Relaxed point defects in TiNb4SbSi2 (I4/mcm)

Each is one defect in a periodic cell, named by the atoms that it adds and removes. Nearby atoms may have rearranged, and its site needn't be the most stable one. Unless it was free, the lattice is the bulk crystal's, which may come from another functional.

One Ti vacancy (Nb32Sb8Si16Ti7), relaxed in r2SCAN:
63
Lattice="-6.6802 -6.6802 0 6.6802 -6.6802 0 0 0 12.1037" pbc="T T T"
Si 0.84 -10.997 0
Si -0.869 -9.154 0
Si -4.317 -7.52 0
Si 2.474 -7.549 0
Ti 0 -6.68 0
Si -2.474 -5.811 0
Si 4.317 -5.84 0
Si 0.869 -4.206 0
Ti -3.34 -3.34 0
Ti 3.34 -3.34 0
Si -0.84 -2.363 0
Nb -1.108 -11.082 1.736
Nb 1.091 -8.939 1.704
Nb -2.259 -7.771 1.704
Nb 4.401 -7.788 1.736
Nb -4.401 -5.573 1.736
Nb 2.259 -5.589 1.704
Nb -1.091 -4.421 1.704
Nb 1.108 -2.279 1.736
Sb 0 -6.68 3.005
Sb -3.34 -3.34 3.026
Sb 3.34 -3.34 3.026
Sb 0 0 2.962
Nb 1.087 -11.121 4.335
Nb -1.093 -8.927 4.33
Nb -4.441 -7.767 4.335
Nb 2.246 -7.774 4.33
Nb -2.246 -5.587 4.33
Nb 4.441 -5.593 4.335
Nb 1.093 -4.434 4.33
Nb -1.087 -2.239 4.335
Si -0.879 -10.895 6.052
Si 0.876 -9.148 6.052
Si -2.467 -7.556 6.052
Si 4.215 -7.559 6.052
Ti 0 -6.68 6.052
Si -4.215 -5.801 6.052
Si 2.467 -5.804 6.052
Si -0.876 -4.213 6.052
Ti -3.34 -3.34 6.052
Ti 3.34 -3.34 6.052
Si 0.879 -2.465 6.052
Ti 0 0 6.052
Nb 1.087 -11.121 7.768
Nb -1.093 -8.927 7.774
Nb -4.441 -7.767 7.768
Nb 2.246 -7.774 7.774
Nb -2.246 -5.587 7.774
Nb 4.441 -5.593 7.768
Nb 1.093 -4.434 7.774
Nb -1.087 -2.239 7.768
Sb 0 -6.68 9.099
Sb -3.34 -3.34 9.078
Sb 3.34 -3.34 9.078
Sb 0 0 9.141
Nb -1.108 -11.082 10.367
Nb 1.091 -8.939 10.399
Nb -2.259 -7.771 10.399
Nb 4.401 -7.788 10.367
Nb -4.401 -5.573 10.367
Nb 2.259 -5.589 10.399
Nb -1.091 -4.421 10.399
Nb 1.108 -2.279 10.367

One Nb vacancy (Nb31Sb8Si16Ti8), relaxed in r2SCAN:
63
Lattice="-6.6802 -6.6802 0 6.6802 -6.6802 0 0 0 12.1037" pbc="T T T"
Si 0.883 -4.204 0.006
Si -0.864 -2.457 0.006
Si 0.903 -10.826 0.098
Si -0.806 -9.117 0.098
Si 2.413 -7.607 0.112
Nb -1.129 -11.149 1.71
Nb -2.284 -7.751 1.726
Nb 4.467 -7.764 1.706
Nb -4.411 -5.624 1.726
Nb 2.257 -5.553 1.706
Nb 1.106 -2.234 1.715
Nb -1.087 -4.427 1.762
Sb 3.18 -9.951 2.905
Sb 0.069 -6.84 2.905
Sb -3.339 -10.017 3.035
Sb -6.677 -6.679 3.035
Nb -4.435 -7.775 4.336
Nb -2.233 -5.573 4.284
Nb 4.433 -5.588 4.349
Nb 1.064 -4.471 4.306
Nb -1.131 -2.276 4.306
Nb 1.099 -11.14 4.371
Nb -1.12 -8.921 4.371
Nb 2.264 -7.756 4.373
Si 0.876 -9.144 6.043
Si -2.462 -7.544 6.046
Ti -0.002 -6.678 6.043
Si -4.204 -5.802 6.046
Si -0.885 -4.225 6.041
Ti -3.337 -3.342 6.043
Si 0.866 -2.474 6.027
Si -0.879 -10.9 6.072
Ti -3.342 -10.016 6.057
Si 4.219 -7.56 6.053
Ti -6.676 -6.682 6.057
Si 2.461 -5.801 6.053
Nb 1.091 -11.11 7.775
Nb -1.09 -8.929 7.775
Nb -4.435 -7.775 7.769
Nb 2.251 -7.769 7.769
Nb -2.247 -5.587 7.772
Nb 4.427 -5.594 7.782
Nb 1.087 -4.43 7.766
Nb -1.09 -2.253 7.766
Sb -0.003 -13.355 9.084
Sb -3.335 -10.023 9.084
Sb 3.338 -10.016 9.084
Sb 0.005 -6.682 9.084
Nb -1.063 -11.083 10.399
Nb 1.113 -8.907 10.415
Nb -2.235 -7.784 10.395
Nb 4.428 -7.766 10.387
Nb -4.444 -5.575 10.395
Nb 2.255 -5.593 10.387
Nb -1.082 -4.422 10.383
Nb 1.09 -2.25 10.377
Ti 0.01 -13.341 12.094
Ti -3.321 -10.01 12.094
Si -4.215 -7.555 12.086
Ti 0.001 -6.647 12.084
Si -2.454 -5.794 12.102
Si 4.211 -5.809 12.087
Ti -3.307 -3.339 12.084

One Si vacancy (Nb32Sb8Si15Ti8), relaxed in r2SCAN:
63
Lattice="-6.6802 -6.6802 0 6.6802 -6.6802 0 0 0 12.1037" pbc="T T T"
Ti -0.001 -13.345 0
Si 0.899 -10.873 0
Ti -3.325 -10.021 0
Ti 3.323 -9.985 0
Si -0.853 -9.121 0
Si -4.219 -7.559 0
Ti 0.035 -6.697 0
Si -2.458 -5.798 0
Si 4.179 -5.841 0
Si 0.891 -4.244 0
Si -0.904 -2.449 0
Nb -1.076 -11.096 1.704
Nb 1.096 -8.925 1.735
Nb -2.254 -7.773 1.718
Nb 4.402 -7.748 1.721
Nb -4.433 -5.595 1.718
Nb 2.272 -5.618 1.721
Nb -1.089 -4.429 1.708
Nb 1.086 -2.254 1.714
Sb 3.342 -10.014 3.005
Sb 0.007 -6.678 3.005
Sb 6.667 -6.682 3.012
Sb 3.339 -3.354 3.012
Nb 1.096 -11.115 4.327
Nb -1.095 -8.925 4.327
Nb -4.436 -7.776 4.328
Nb 2.248 -7.772 4.327
Nb -2.247 -5.587 4.331
Nb 4.438 -5.582 4.346
Nb 1.094 -4.437 4.331
Nb -1.097 -2.246 4.331
Si -0.869 -10.889 6.052
Si 0.878 -9.142 6.052
Si -2.467 -7.557 6.052
Si 4.212 -7.559 6.052
Ti -0.003 -6.682 6.052
Ti 6.676 -6.678 6.052
Si -4.217 -5.807 6.052
Si 2.461 -5.808 6.052
Si -0.877 -4.217 6.052
Ti -3.342 -3.343 6.052
Ti 3.342 -3.344 6.052
Si 0.875 -2.465 6.052
Nb 1.096 -11.115 7.777
Nb -1.095 -8.925 7.777
Nb -4.436 -7.776 7.776
Nb 2.248 -7.772 7.777
Nb -2.247 -5.587 7.773
Nb 4.438 -5.582 7.757
Nb 1.094 -4.437 7.773
Nb -1.097 -2.246 7.773
Sb 3.342 -10.014 9.099
Sb 0.007 -6.678 9.099
Sb 6.667 -6.682 9.092
Sb 3.339 -3.354 9.092
Nb -1.076 -11.096 10.399
Nb 1.096 -8.925 10.369
Nb -2.254 -7.773 10.386
Nb 4.402 -7.748 10.383
Nb -4.433 -5.595 10.386
Nb 2.272 -5.618 10.383
Nb -1.089 -4.429 10.396
Nb 1.086 -2.254 10.389

One Sb vacancy (Nb32Sb7Si16Ti8), relaxed in r2SCAN:
63
Lattice="-6.6802 -6.6802 0 6.6802 -6.6802 0 0 0 12.1037" pbc="T T T"
Si 0.883 -10.923 0.03
Si -0.873 -9.175 0.032
Si -4.242 -7.563 0.03
Si 2.495 -7.553 0.032
Si -2.495 -5.807 0.032
Si 4.242 -5.797 0.03
Si 0.873 -4.185 0.032
Ti -3.34 -3.34 0.023
Ti 3.34 -3.34 0.023
Si -0.883 -2.438 0.03
Nb 1.109 -8.926 1.721
Nb -2.246 -7.79 1.721
Nb 2.246 -5.571 1.721
Nb -1.109 -4.435 1.721
Nb -1.028 -11.181 1.802
Nb 4.5 -7.708 1.802
Nb -4.5 -5.652 1.802
Nb 1.028 -2.18 1.802
Sb 0 -6.68 3.026
Sb -3.34 -3.34 3.026
Sb 3.34 -3.34 3.026
Nb 1.028 -11.181 4.249
Nb -4.5 -7.708 4.249
Nb 4.5 -5.652 4.249
Nb -1.028 -2.18 4.249
Nb -1.109 -8.926 4.331
Nb 2.246 -7.79 4.331
Nb -2.246 -5.571 4.331
Nb 1.109 -4.435 4.331
Si -0.883 -10.923 6.022
Si 0.873 -9.175 6.02
Si -2.495 -7.553 6.02
Si 4.242 -7.563 6.022
Si -4.242 -5.797 6.022
Si 2.495 -5.807 6.02
Si -0.873 -4.185 6.02
Ti -3.34 -3.34 6.029
Ti 3.34 -3.34 6.029
Si 0.883 -2.438 6.022
Ti 0 -6.68 6.054
Ti 0 0 6.069
Nb 1.089 -11.111 7.767
Nb -1.095 -8.929 7.755
Nb -4.431 -7.769 7.767
Nb 2.248 -7.775 7.755
Nb -2.248 -5.585 7.755
Nb 4.431 -5.591 7.767
Nb 1.095 -4.432 7.755
Nb -1.089 -2.249 7.767
Sb 0 -6.68 9.078
Sb -3.34 -3.34 9.078
Sb 3.34 -3.34 9.078
Sb 0 0 9.078
Nb -1.089 -11.111 10.389
Nb 1.095 -8.929 10.401
Nb -2.248 -7.775 10.401
Nb 4.431 -7.769 10.389
Nb -4.431 -5.591 10.389
Nb 2.248 -5.585 10.401
Nb -1.095 -4.432 10.401
Nb 1.089 -2.249 10.389
Ti 0 -6.68 12.101
Ti 0 0 12.087
